Relaxed surfaces of K4Au7Ge2 (R-3m)

Miller indices refer to the conventional cell with roughly a = 6.4 Å, c = 27.9 Å. A slab's termination, or an adsorbate's site, needn't be the most stable one. Unless it was free, the lattice is the bulk crystal's, which may come from another functional.

A (0001) slab (7 Au, 2 Ge and 4 K atoms), relaxed in RPBE:
13
Lattice="6.7242 0 0 -3.3621 5.8233 0 0 0 23.8489" pbc="T T F"
K 0 0 7.785
Ge 3.362 1.941 8.414
Au -1.451 3.044 9.608
Au 1.451 3.044 9.608
Au 0 5.558 9.608
K 0 0 11.501
Au 0 3.882 11.924
K 3.362 1.941 12.347
Au 0 2.206 14.241
Au -1.451 4.72 14.241
Au 1.451 4.72 14.241
Ge 0 0 15.435
K 3.362 1.941 16.064

A (0001) slab with H added as an adsorbate (7 Au, 2 Ge, 1 H and 4 K atoms), relaxed in RPBE with the first 8 atoms held:
14
Lattice="6.7242 0 0 -3.3621 5.8233 0 0 0 23.8489" pbc="T T F"
K 0 0 6.535
Ge 3.362 1.941 7.164
Au -1.451 3.044 8.358
Au 1.451 3.044 8.358
Au 0 5.558 8.358
K 0 0 10.251
Au 0 3.882 10.674
K 3.362 1.941 11.097
Au -0.017 2.276 13.069
Au -1.406 4.684 13.064
Au 1.372 4.685 13.071
Ge 3.346 5.822 13.998
K 3.324 1.943 14.806
H 3.355 5.818 15.601

A (0001) slab with H added as an adsorbate (7 Au, 2 Ge, 1 H and 4 K atoms), relaxed in RPBE with the first 8 atoms held:
14
Lattice="6.7242 0 0 -3.3621 5.8233 0 0 0 23.8489" pbc="T T F"
K 0 0 6.535
Ge 3.362 1.941 7.164
Au -1.451 3.044 8.358
Au 1.451 3.044 8.358
Au 0 5.558 8.358
K 0 0 10.251
Au 0 3.882 10.674
K 3.362 1.941 11.097
H 1.071 0.489 12.835
Au -1.413 4.742 13.02
Au 1.447 4.713 13.039
Au -0.148 2.3 13.133
Ge 6.681 0.018 14.283
K 3.31 2.048 14.845
